Relaxed point defects in Ir3Si5 (P21/c)

Each is one defect in a periodic cell, named by the atoms that it adds and removes. Nearby atoms may have rearranged, and its site needn't be the most stable one. Unless it was free, the lattice is the bulk crystal's, which may come from another functional.

Ga in place of one Si atom (GaIr96Si159, charge -1), relaxed in r2SCAN:
256
Lattice="-11.5866 0 10.348 14.1206 0 10.3457 1.267 14.2235 10.3469" pbc="T T T"
Ir -1.698 0.607 2.351
Ga 1.194 3.203 3.266
Si 2.59 0.834 3.455
Si -1.758 2.232 4.457
Ir 2.374 2.311 5.279
Si -4.621 0.146 5.96
Si 1.815 0.142 5.959
Si 3.701 4.969 6.129
Ir -0.331 1.326 6.239
Ir 6.107 1.324 6.248
Ir -0.402 5.699 6.315
Si 0.669 3.521 6.658
Si -2.601 1.555 6.944
Si 3.84 1.547 6.971
Ir 2.16 6.493 7.533
Ir -3.579 3.589 7.815
Ir 2.854 3.592 7.842
Si -5.761 0.168 8.221
Si 0.669 0.17 8.217
Si 7.094 0.166 8.225
Si -1.28 3.984 8.332
Si 5.146 3.987 8.351
Si 0.01 6.298 8.633
Si 1.293 8.66 8.569
Ir -5.984 2.361 8.965
Ir 0.438 2.36 8.97
Ir 6.861 2.359 8.972
Si -3.7 1.609 9.217
Si 2.724 1.607 9.226
Si 9.146 1.604 9.218
Ir -0.978 8.434 9.275
Si 1.433 12.093 9.402
Si -4.338 4.868 9.639
Si 2.092 4.874 9.648
Si 8.516 4.872 9.637
Si -3.117 7.254 9.556
Si 3.312 7.254 9.562
Si -7.358 0.88 10.246
Si -0.939 0.887 10.254
Si 5.484 0.885 10.259
Si 11.922 0.894 10.266
Ir 2.798 9.443 10.285
Ir -6.69 4.765 10.413
Ir -0.26 4.769 10.406
Ir 6.168 4.77 10.412
Si -0.773 6.96 11.131
Si 5.653 6.961 11.137
Si 0.445 9.348 11.051
Si -5.318 2.121 11.287
Si 1.107 2.12 11.289
Si 7.527 2.121 11.292
Ir -2.91 5.78 11.412
Ir 3.516 5.783 11.422
Ir 9.927 5.79 11.41
Ir -9.382 1.36 11.462
Ir -2.974 1.395 11.494
Ir 3.447 1.393 11.501
Ir 9.86 1.389 11.492
Si -0.182 12.612 11.474
Ir 2.096 11.849 11.721
Si -1.932 3.578 11.832
Si 4.489 3.577 11.834
Si 10.873 3.58 11.807
Si -8.364 3.559 11.853
Si -5.181 5.552 12.122
Si 1.244 5.552 12.123
Si 7.666 5.554 12.131
Si -3.899 7.911 12.052
Si 2.526 7.916 12.056
Si 8.946 7.922 12.054
Si -2.604 10.229 12.349
Si 3.821 10.235 12.35
Si 1.886 14.054 12.462
Ir -6.837 0.609 12.695
Ir -0.418 0.61 12.7
Ir 6.003 0.608 12.703
Ir -0.311 10.628 12.874
Ir 6.116 10.635 12.875
Ir -6.144 3.517 12.991
Ir 0.267 3.516 12.993
Ir 6.683 3.515 12.996
Ir 13 3.532 12.96
Ir -6.044 7.728 13.163
Ir 0.378 7.723 13.165
Ir 6.801 7.727 13.17
Si -8.341 6.932 13.394
Si -1.915 6.933 13.394
Si 4.51 6.936 13.401
Si 10.927 6.944 13.394
Si -3.858 3.117 13.516
Si 2.562 3.117 13.519
Si 8.975 3.12 13.522
Si -1.286 12.666 13.743
Si 5.14 12.679 13.744
Si -2.566 0.801 13.811
Si 3.857 0.798 13.816
Si 10.282 0.802 13.811
Si -4.536 10.687 14.033
Si 1.892 10.694 14.031
Si 8.314 10.696 14.033
Ir -2.139 4.743 14.144
Ir 4.28 4.743 14.145
Ir 10.669 4.759 14.137
Ir -8.513 4.771 14.18
Si -6.259 5.503 14.396
Si 0.144 5.497 14.392
Si 6.565 5.496 14.398
Si 12.973 5.487 14.383
Ir -3.488 8.508 14.37
Ir 2.936 8.512 14.372
Ir 9.358 8.519 14.372
Ir 2.871 12.892 14.447
Ir -3.558 12.89 14.453
Si -7.578 9.227 14.576
Si -1.149 9.235 14.578
Si 5.275 9.241 14.58
Si 0.739 14.076 14.726
Si 7.159 14.078 14.732
Si -6.907 2.248 14.821
Si -0.485 2.234 14.814
Si 5.934 2.231 14.816
Si -9.936 6.213 15.438
Si -3.517 6.216 15.431
Si 2.904 6.217 15.43
Si 9.315 6.226 15.431
Ir -6.209 11.878 15.459
Ir 0.22 11.885 15.458
Ir 6.643 11.887 15.461
Ir -2.835 2.332 15.581
Ir 3.582 2.331 15.582
Ir 10.008 2.336 15.58
Si -5.526 7.996 15.608
Si 0.899 8.002 15.608
Si 7.321 8.003 15.612
Si 13.75 7.991 15.605
Si -2.132 11.984 16.226
Si 4.289 11.987 16.226
Si 10.719 11.981 16.227
Si -3.351 0.143 16.309
Si 3.07 0.141 16.308
Si 11.37 4.982 16.449
Si -1.471 4.981 16.463
Si 4.95 4.982 16.464
Ir 0.936 1.324 16.593
Ir 7.359 1.323 16.589
Si -9.193 8.713 16.645
Si -2.764 8.719 16.646
Si 3.66 8.719 16.648
Si 10.086 8.719 16.646
Ir -5.548 5.708 16.678
Ir 0.867 5.709 16.666
Ir 7.286 5.709 16.675
Ir -6.906 9.468 16.895
Ir -0.479 9.476 16.895
Ir 5.946 9.474 16.9
Ir 12.373 9.469 16.895
Si -4.511 3.526 17.009
Si 1.913 3.527 17.013
Si 8.336 3.528 17.01
Si -6.482 13.412 17.226
Si -0.052 13.419 17.224
Si 6.373 13.417 17.23
Si 5.087 1.549 17.299
Si -1.334 1.551 17.3
Si -5.185 11.094 17.522
Si 1.243 11.099 17.521
Si 7.668 11.097 17.523
Si -7.133 7.277 17.645
Si -0.706 7.285 17.644
Si 5.715 7.282 17.649
Si 12.145 7.276 17.638
Ir -2.996 6.495 17.876
Ir 3.422 6.496 17.872
Ir 9.849 6.496 17.872
Ir -9.316 10.693 18.046
Ir -2.887 10.698 18.045
Ir 3.539 10.698 18.048
Ir 9.965 10.697 18.047
Ir -2.314 3.586 18.167
Ir 4.11 3.588 18.165
Ir -2.201 13.604 18.339
Ir 4.228 13.598 18.349
Ir 10.653 13.601 18.34
Si 1.933 0.174 18.577
Si -0.019 3.985 18.689
Si 6.404 3.982 18.699
Si -3.867 8.666 18.917
Si 2.56 8.664 18.919
Si 8.983 8.662 18.918
Si -5.144 6.304 18.991
Si 1.274 6.309 18.982
Si 7.702 6.299 18.991
Si -7.118 10.634 19.203
Si -0.689 10.643 19.205
Si 5.736 10.636 19.21
Si 12.165 10.637 19.205
Ir 1.711 2.365 19.331
Ir -6.063 12.807 19.536
Ir 0.359 12.82 19.541
Ir 6.786 12.815 19.546
Ir 13.212 12.818 19.542
Si 3.989 1.602 19.565
Ir -6.137 8.434 19.627
Ir 0.287 8.445 19.624
Ir 6.712 8.432 19.629
Si -3.725 12.091 19.752
Si 2.697 12.093 19.752
Si 9.126 12.091 19.752
Si 4.573 7.247 19.911
Si -1.849 7.263 19.904
Si 3.342 4.857 19.991
Ir 4.064 9.441 20.636
Ir 10.492 9.445 20.631
Ir -2.365 9.453 20.633
Ir 0.978 4.784 20.74
Si -8.105 13.316 20.779
Si -1.679 13.329 20.782
Si 4.747 13.324 20.787
Si 11.176 13.326 20.783
Si 1.712 9.345 21.402
Si 8.138 9.341 21.401
Si -4.718 9.351 21.402
Si 0.487 6.967 21.479
Si 6.909 6.951 21.484
Si 2.399 2.138 21.672
Ir 4.77 5.764 21.763
Si -5.342 12.613 21.819
Si 1.083 12.608 21.819
Si 7.509 12.604 21.822
Ir -3.056 11.858 22.072
Ir 3.367 11.851 22.072
Ir 9.796 11.852 22.071
Si 3.786 7.897 22.4
Si 2.495 5.529 22.473
Si -1.34 10.233 22.7
Si 5.086 10.221 22.699
Si -3.283 14.049 22.818
Si 3.14 14.042 22.819
Si 9.563 14.042 22.819
Ir 0.956 10.63 23.222
Ir 7.384 10.626 23.221
Ir 1.636 7.724 23.512
Si -0.019 12.664 24.091
Si 6.405 12.659 24.091
Si 3.156 10.685 24.38
Ir 4.2 8.505 24.715
Ir -2.289 12.893 24.799
Ir 4.135 12.887 24.798
Si 0.115 9.234 24.926
Si 1.999 14.071 25.082
Si 8.424 14.068 25.081
Ir 1.485 11.882 25.808
Si 5.559 11.978 26.573
Si 1.215 13.414 27.578
Si 2.508 11.093 27.87
Ir 5.491 13.595 28.677

Hg in place of one Ir atom (HgIr47Si80, atomic moments summing to 0.8 μB), relaxed in r2SCAN:
128
Lattice="-5.1598 0 10.3474 -12.8536 0 0.0011 0 -14.2235 0" pbc="T T T"
Ir -7.937 -9.442 0.056
Ir -1.504 -9.441 0.115
Si -10.638 -0.914 0.088
Si -4.221 -0.915 0.077
Si -7.249 -4.873 0.701
Si -0.824 -4.838 0.693
Si -8.473 -7.258 0.796
Si -2.052 -7.222 0.784
Si -13.007 -12.241 0.886
Si -6.579 -12.098 0.94
Ir -4.18 -8.386 1.028
Ir -4.24 -12.849 1.117
Ir -10.601 -8.449 1.091
Si -7.879 -1.61 1.124
Si -1.467 -1.633 1.103
Ir -10.659 -12.842 1.155
Si -3.384 -10.6 1.407
Ir -12.022 -2.382 1.363
Ir -5.605 -2.372 1.37
Si -9.575 -10.648 1.464
Si -11.606 -6.279 1.704
Si -5.174 -6.285 1.707
Si -6.436 -8.651 1.784
Si -12.874 -8.487 1.869
Si -10.294 -3.991 1.995
Si -3.878 -3.978 1.987
Si -12.253 -0.209 2.124
Si -5.818 -0.177 2.116
Ir -1.717 -13.71 2.328
Ir -8.103 -13.61 2.352
Ir -8.004 -3.592 2.52
Ir -1.599 -3.555 2.514
Hg -13.896 -10.789 2.683
Ir -7.398 -10.699 2.651
Ir -7.319 -6.489 2.825
Ir -13.81 -6.33 2.792
Si -11.394 -11.159 3.098
Si -9.61 -7.286 3.056
Si -3.2 -7.289 3.051
Si -5.11 -11.059 3.226
Si -3.866 -13.428 3.45
Si -8.978 -1.567 3.39
Si -2.58 -1.57 3.392
Si -10.238 -13.455 3.475
Si -12.251 -3.534 3.668
Si -5.808 -3.535 3.683
Ir -9.791 -9.489 3.814
Ir -3.329 -9.477 3.894
Si -13.899 -8.495 4.016
Ir -11.197 -5.708 4.01
Ir -4.767 -5.714 4.032
Si -7.523 -8.708 4.054
Ir -11.253 -1.339 4.1
Ir -4.843 -1.332 4.112
Si -8.854 -4.987 4.218
Si -2.447 -4.937 4.238
Si -13.4 -0.179 4.378
Si -6.963 -0.146 4.384
Si -8.173 -11.973 4.467
Si -14.724 -12.125 4.561
Si -11.22 -8.024 5.056
Si -4.751 -7.994 5.117
Ir -13.916 -2.354 5.113
Ir -7.479 -2.334 5.102
Ir -10.523 -11.904 5.232
Ir -4.151 -11.907 5.263
Si -13.229 -6.192 5.257
Si -6.798 -6.218 5.264
Si -9.825 -2.254 5.871
Si -3.413 -2.248 5.875
Si -11.055 -14.089 5.956
Si -4.641 -14.098 5.967
Si -9.147 -9.229 6.126
Ir -13.193 -12.918 6.246
Ir -6.765 -12.896 6.247
Si -15.552 -9.248 6.157
Ir -13.244 -8.516 6.329
Ir -6.808 -8.508 6.336
Si -10.465 -5.505 6.286
Si -4.034 -5.512 6.306
Ir -8.19 -4.74 6.523
Si -12.2 -10.703 6.647
Ir -14.608 -4.747 6.559
Si -5.782 -10.688 6.679
Si -9.033 -12.674 6.946
Si -14.185 -0.827 6.881
Si -7.757 -0.809 6.868
Si -15.47 -12.688 6.988
Si -12.882 -3.128 7.171
Si -6.458 -3.126 7.169
Si -14.829 -6.939 7.303
Si -8.391 -6.928 7.288
Ir -10.689 -7.725 7.5
Ir -4.262 -7.735 7.55
Ir -10.591 -3.523 7.689
Ir -4.159 -3.524 7.7
Ir -16.433 -10.643 7.844
Ir -10.002 -10.632 7.819
Ir -16.329 -0.623 8
Ir -9.907 -0.625 7.981
Si -12.195 -14.056 8.22
Si -5.773 -14.061 8.217
Si -14.127 -10.226 8.337
Si -7.711 -10.232 8.375
Si -12.833 -7.906 8.63
Si -11.563 -5.553 8.56
Si -5.128 -5.561 8.573
Si -6.403 -7.919 8.665
Si -8.388 -3.586 8.839
Si -14.808 -3.587 8.858
Ir -12.417 -11.859 8.966
Ir -5.991 -11.863 8.971
Si -16.549 -12.63 9.225
Si -10.142 -12.627 9.203
Ir -13.766 -1.404 9.195
Ir -7.349 -1.406 9.175
Ir -13.831 -5.792 9.28
Ir -7.398 -5.779 9.265
Si -11.43 -2.137 9.398
Si -5.01 -2.135 9.398
Si -9.541 -6.941 9.526
Si -10.759 -9.314 9.609
Si -15.963 -6.977 9.573
Si -17.185 -9.37 9.684
Si -7.391 -13.354 10.234
Si -13.784 -13.342 10.259
Ir -16.472 -4.781 10.276
Ir -10.06 -4.766 10.274

Hg in place of one Ir atom (HgIr47Si80, charge -1), loosely relaxed in r2SCAN:
128
Lattice="-5.1598 0 10.3474 -12.8536 0 0.0011 0 -14.2235 0" pbc="T T T"
Ir -8.007 -9.455 0.046
Ir -1.498 -9.441 0.095
Si -10.629 -0.899 0.09
Si -4.214 -0.901 0.074
Si -0.802 -4.725 0.623
Si -2.187 -7.311 0.744
Si -7.241 -4.87 0.698
Si -8.484 -7.256 0.794
Si -13.011 -12.152 0.913
Si -6.582 -12.107 0.95
Ir -4.29 -8.534 1.02
Ir -10.668 -12.839 1.141
Ir -4.253 -12.847 1.132
Ir -10.603 -8.44 1.095
Si -7.877 -1.617 1.121
Si -1.454 -1.582 1.106
Ir -12.015 -2.365 1.371
Ir -5.59 -2.372 1.366
Si -9.639 -10.652 1.491
Si -3.21 -10.674 1.468
Si -11.577 -6.3 1.717
Si -5.204 -6.32 1.689
Si -6.518 -8.669 1.768
Si -12.81 -8.823 1.906
Si -3.862 -3.995 1.99
Si -10.294 -4.029 2.051
Si -12.256 -0.182 2.118
Si -5.828 -0.182 2.116
Ir -1.711 -13.655 2.332
Ir -8.116 -13.615 2.348
Ir -7.978 -3.592 2.513
Ir -1.597 -3.501 2.51
Ir -13.899 -10.861 2.621
Ir -7.435 -10.71 2.643
Ir -7.316 -6.503 2.825
Hg -13.843 -6.304 2.805
Si -3.314 -7.339 2.956
Si -11.555 -11.151 3.142
Si -9.597 -7.271 3.079
Si -5.129 -11.067 3.171
Si -8.993 -1.573 3.373
Si -2.58 -1.521 3.383
Si -10.26 -13.434 3.461
Si -3.852 -13.412 3.454
Si -12.234 -3.538 3.683
Si -5.793 -3.526 3.671
Ir -9.835 -9.492 3.794
Ir -3.364 -9.475 3.8
Si -13.819 -8.942 4.045
Ir -4.704 -5.688 4.019
Si -7.558 -8.721 4.056
Ir -11.058 -5.648 4.052
Ir -11.262 -1.327 4.098
Ir -4.846 -1.317 4.108
Si -8.775 -4.951 4.267
Si -2.449 -4.794 4.339
Si -13.401 -0.155 4.384
Si -6.979 -0.152 4.379
Si -14.63 -12.021 4.485
Si -8.192 -11.982 4.463
Si -11.28 -7.992 4.996
Si -4.761 -7.993 5.09
Ir -13.936 -2.34 5.112
Ir -7.492 -2.348 5.102
Ir -10.533 -11.9 5.223
Ir -4.118 -11.887 5.234
Si -13.187 -6.175 5.31
Si -6.759 -6.208 5.26
Si -9.839 -2.239 5.873
Si -3.427 -2.208 5.889
Si -11.057 -14.079 5.954
Si -4.631 -14.069 5.958
Si -15.583 -9.236 6.111
Si -9.18 -9.21 6.103
Ir -13.191 -12.902 6.249
Ir -6.765 -12.894 6.233
Ir -13.264 -8.529 6.334
Ir -6.811 -8.503 6.323
Si -10.4 -5.498 6.315
Si -4.008 -5.502 6.316
Si -12.201 -10.695 6.648
Ir -14.574 -4.722 6.63
Ir -8.113 -4.745 6.591
Si -5.786 -10.688 6.662
Si -9.033 -12.668 6.939
Si -14.181 -0.805 6.882
Si -7.758 -0.805 6.864
Si -15.462 -12.66 6.956
Si -12.868 -3.093 7.189
Si -6.439 -3.093 7.184
Si -14.821 -6.938 7.308
Si -8.388 -6.943 7.302
Ir -10.689 -7.724 7.51
Ir -4.259 -7.727 7.534
Ir -10.568 -3.513 7.703
Ir -4.151 -3.51 7.703
Ir -16.442 -10.625 7.822
Ir -10 -10.633 7.794
Ir -16.325 -0.609 7.997
Ir -9.9 -0.614 7.983
Si -12.188 -14.04 8.223
Si -5.767 -14.043 8.211
Si -14.141 -10.225 8.32
Si -7.709 -10.218 8.353
Si -12.833 -7.913 8.637
Si -11.556 -5.551 8.554
Si -5.126 -5.559 8.572
Si -6.398 -7.913 8.658
Si -14.799 -3.579 8.884
Si -8.377 -3.58 8.862
Ir -5.993 -11.855 8.961
Ir -12.406 -11.846 8.98
Si -16.558 -12.608 9.216
Si -10.13 -12.615 9.207
Ir -13.756 -1.396 9.194
Ir -7.334 -1.396 9.174
Ir -13.814 -5.783 9.287
Ir -7.403 -5.785 9.291
Si -11.42 -2.124 9.402
Si -4.991 -2.109 9.4
Si -9.571 -6.985 9.55
Si -10.829 -9.417 9.615
Si -15.959 -6.955 9.578
Si -17.177 -9.343 9.662
Si -7.377 -13.337 10.242
Si -13.787 -13.33 10.256
Ir -16.47 -4.752 10.279
Ir -10.049 -4.783 10.278

Hg in place of one Ir atom (HgIr47Si80, charge +1), relaxed in r2SCAN:
128
Lattice="-5.1598 0 10.3474 -12.8536 0 0.0011 0 -14.2235 0" pbc="T T T"
Si -10.634 -1.107 0.009
Ir -1.513 -9.472 0.068
Ir -7.947 -9.422 0.062
Si -4.228 -0.909 0.09
Si -7.24 -4.855 0.698
Si -0.827 -4.875 0.702
Si -2.047 -7.269 0.784
Si -8.461 -7.237 0.791
Si -6.636 -12.145 0.941
Si -13.229 -12.011 0.904
Ir -10.609 -8.4 1.073
Ir -4.175 -8.448 1.067
Si -7.899 -1.595 1.107
Si -1.467 -1.613 1.123
Ir -4.248 -12.836 1.155
Hg -10.727 -12.643 1.25
Ir -12.038 -2.373 1.382
Ir -5.614 -2.38 1.361
Si -3.225 -10.642 1.491
Si -9.578 -10.484 1.565
Si -11.606 -6.288 1.709
Si -5.168 -6.309 1.704
Si -6.444 -8.664 1.776
Si -12.88 -8.637 1.772
Si -10.312 -4.006 2.017
Si -3.877 -3.99 1.996
Si -5.846 -0.184 2.099
Si -12.292 -0.212 2.207
Ir -8.14 -13.626 2.323
Ir -1.696 -13.601 2.364
Ir -8.014 -3.591 2.516
Ir -1.58 -3.593 2.52
Ir -13.86 -10.666 2.685
Ir -7.426 -10.701 2.658
Ir -13.749 -6.495 2.822
Ir -7.31 -6.493 2.824
Si -3.193 -7.286 3.045
Si -9.598 -7.261 3.056
Si -5.131 -11.117 3.163
Si -8.997 -1.573 3.388
Si -2.569 -1.568 3.394
Si -3.854 -13.432 3.462
Si -11.692 -10.893 3.473
Si -10.262 -13.477 3.559
Si -12.244 -3.545 3.691
Si -5.81 -3.538 3.67
Ir -3.412 -9.479 3.804
Ir -9.827 -9.448 3.823
Ir -11.183 -5.707 4.024
Ir -4.755 -5.715 4.02
Si -14.005 -8.669 4.061
Si -7.523 -8.71 4.057
Ir -4.84 -1.334 4.089
Si -8.838 -4.979 4.233
Si -2.424 -4.976 4.232
Ir -11.252 -1.37 4.156
Si -13.405 -0.164 4.412
Si -6.977 -0.152 4.366
Si -14.628 -11.993 4.47
Si -8.177 -11.988 4.47
Si -11.203 -7.969 5.107
Si -4.785 -8.004 5.086
Ir -13.916 -2.353 5.105
Ir -7.473 -2.341 5.1
Ir -4.112 -11.897 5.231
Ir -10.532 -11.886 5.264
Si -13.221 -6.207 5.262
Si -6.786 -6.218 5.266
Si -4.633 -14.095 5.945
Si -9.811 -2.262 5.891
Si -3.418 -2.256 5.866
Si -11.043 -14.089 5.985
Si -15.587 -9.234 6.12
Si -9.137 -9.222 6.136
Ir -13.173 -12.897 6.24
Ir -6.752 -12.902 6.229
Ir -13.243 -8.497 6.323
Ir -6.809 -8.512 6.332
Si -10.454 -5.502 6.301
Si -4.029 -5.517 6.293
Ir -8.172 -4.751 6.549
Ir -14.603 -4.747 6.548
Si -12.193 -10.677 6.689
Si -5.761 -10.701 6.661
Si -15.433 -12.673 6.912
Si -14.172 -0.809 6.856
Si -7.738 -0.811 6.872
Si -9.007 -12.671 6.973
Si -12.876 -3.123 7.174
Si -6.451 -3.137 7.15
Si -14.825 -6.936 7.3
Si -8.391 -6.941 7.302
Ir -10.685 -7.725 7.529
Ir -4.261 -7.73 7.53
Ir -10.578 -3.531 7.703
Ir -4.169 -3.548 7.684
Ir -16.418 -10.634 7.809
Ir -9.974 -10.626 7.819
Ir -16.345 -0.687 7.955
Ir -9.884 -0.621 7.994
Si -5.75 -14.077 8.216
Si -12.162 -14.035 8.231
Si -7.676 -10.267 8.337
Si -14.114 -10.212 8.322
Si -12.831 -7.898 8.64
Si -6.405 -7.929 8.646
Si -11.556 -5.557 8.572
Si -5.136 -5.569 8.567
Si -14.818 -3.6 8.842
Si -8.383 -3.593 8.859
Ir -5.94 -11.89 8.965
Ir -12.357 -11.815 8.97
Si -16.363 -12.689 9.125
Ir -13.755 -1.429 9.143
Si -10.109 -12.608 9.233
Ir -7.349 -1.41 9.196
Ir -13.828 -5.776 9.278
Ir -7.403 -5.796 9.279
Si -5.046 -2.174 9.386
Si -11.426 -2.136 9.395
Si -17.167 -9.356 9.639
Si -10.759 -9.365 9.64
Si -15.964 -6.952 9.553
Si -9.539 -6.972 9.559
Si -13.933 -13.262 9.965
Si -7.392 -13.367 10.238
Ir -16.489 -4.771 10.28
Ir -10.049 -4.786 10.282

Hg in place of one Ir atom (HgIr47Si80, charge +3), relaxed in r2SCAN:
128
Lattice="-5.1598 0 10.3474 -12.8536 0 0.0011 0 -14.2235 0" pbc="T T T"
Ir -1.539 -9.451 0.057
Ir -7.946 -9.447 0.064
Si -10.645 -0.897 0.076
Si -4.223 -0.89 0.079
Si -0.815 -4.686 0.576
Si -2.083 -7.274 0.7
Si -7.25 -4.857 0.697
Si -8.446 -7.252 0.79
Si -13.009 -12.142 0.924
Si -6.596 -12.097 0.932
Ir -10.679 -12.833 1.148
Ir -4.256 -12.822 1.142
Ir -10.583 -8.445 1.075
Ir -4.176 -8.445 1.065
Si -7.88 -1.603 1.116
Si -1.465 -1.582 1.106
Ir -12.045 -2.381 1.349
Ir -5.599 -2.368 1.367
Si -9.612 -10.662 1.486
Si -3.21 -10.659 1.469
Si -12.79 -8.851 1.7
Si -11.462 -6.289 1.681
Si -5.18 -6.286 1.696
Si -6.452 -8.662 1.786
Si -10.285 -3.957 1.983
Si -3.869 -3.974 1.964
Si -12.251 -0.188 2.118
Si -5.834 -0.174 2.112
Ir -8.121 -13.607 2.347
Ir -1.697 -13.615 2.347
Ir -8.002 -3.586 2.518
Ir -1.592 -3.568 2.504
Ir -13.865 -10.739 2.627
Ir -7.427 -10.705 2.643
Ir -7.302 -6.492 2.827
Hg -13.713 -6.391 2.867
Si -9.573 -7.295 3.071
Si -3.272 -7.316 3.068
Si -11.547 -11.144 3.158
Si -5.142 -11.127 3.159
Si -8.98 -1.551 3.392
Si -2.573 -1.537 3.384
Si -10.26 -13.428 3.466
Si -3.852 -13.415 3.456
Si -12.22 -3.521 3.67
Si -5.806 -3.522 3.674
Ir -9.835 -9.49 3.788
Ir -3.416 -9.496 3.783
Ir -11.162 -5.71 4.024
Ir -4.739 -5.694 4.026
Si -13.988 -8.933 4.14
Si -7.547 -8.735 4.05
Ir -11.26 -1.334 4.094
Ir -4.839 -1.319 4.093
Si -8.824 -4.963 4.237
Si -2.493 -4.773 4.333
Si -13.391 -0.165 4.381
Si -6.971 -0.142 4.379
Si -14.619 -12.031 4.466
Si -8.192 -11.981 4.462
Si -11.202 -8.016 5.074
Si -4.799 -8.01 5.093
Ir -13.934 -2.362 5.096
Ir -7.478 -2.337 5.101
Ir -10.544 -11.891 5.233
Ir -4.111 -11.885 5.232
Si -6.786 -6.212 5.262
Si -13.118 -6.163 5.432
Si -9.831 -2.236 5.871
Si -3.437 -2.204 5.885
Si -11.054 -14.082 5.955
Si -4.638 -14.068 5.951
Si -9.167 -9.253 6.109
Si -15.61 -9.248 6.128
Ir -13.19 -12.908 6.235
Ir -6.767 -12.889 6.235
Ir -13.246 -8.505 6.319
Ir -6.828 -8.509 6.322
Si -10.438 -5.497 6.307
Si -4.026 -5.511 6.312
Ir -14.585 -4.738 6.599
Ir -8.164 -4.739 6.553
Si -12.212 -10.703 6.662
Si -5.786 -10.695 6.651
Si -15.459 -12.673 6.946
Si -9.039 -12.671 6.944
Si -14.183 -0.812 6.87
Si -7.756 -0.801 6.867
Si -12.876 -3.095 7.182
Si -6.444 -3.109 7.162
Si -14.835 -6.948 7.304
Si -8.403 -6.935 7.285
Ir -10.695 -7.728 7.521
Ir -4.271 -7.736 7.525
Ir -10.585 -3.515 7.691
Ir -4.151 -3.521 7.696
Ir -16.438 -10.64 7.816
Ir -10.014 -10.634 7.818
Ir -16.328 -0.615 7.983
Ir -9.902 -0.616 7.984
Si -12.193 -14.05 8.219
Si -5.772 -14.04 8.21
Si -7.72 -10.251 8.327
Si -14.151 -10.248 8.36
Si -5.13 -5.56 8.55
Si -12.842 -7.92 8.643
Si -6.421 -7.918 8.626
Si -11.569 -5.545 8.561
Si -8.396 -3.561 8.842
Si -14.809 -3.574 8.873
Ir -12.425 -11.855 8.963
Ir -5.99 -11.853 8.969
Si -16.56 -12.62 9.216
Si -10.144 -12.618 9.214
Ir -13.767 -1.403 9.188
Ir -7.346 -1.389 9.184
Ir -13.832 -5.787 9.28
Ir -7.401 -5.763 9.263
Si -11.426 -2.124 9.399
Si -5.009 -2.098 9.373
Si -9.555 -6.959 9.549
Si -17.182 -9.351 9.612
Si -10.771 -9.348 9.626
Si -15.96 -6.977 9.552
Si -7.387 -13.324 10.244
Si -13.801 -13.334 10.251
Ir -16.475 -4.778 10.265
Ir -10.058 -4.772 10.268
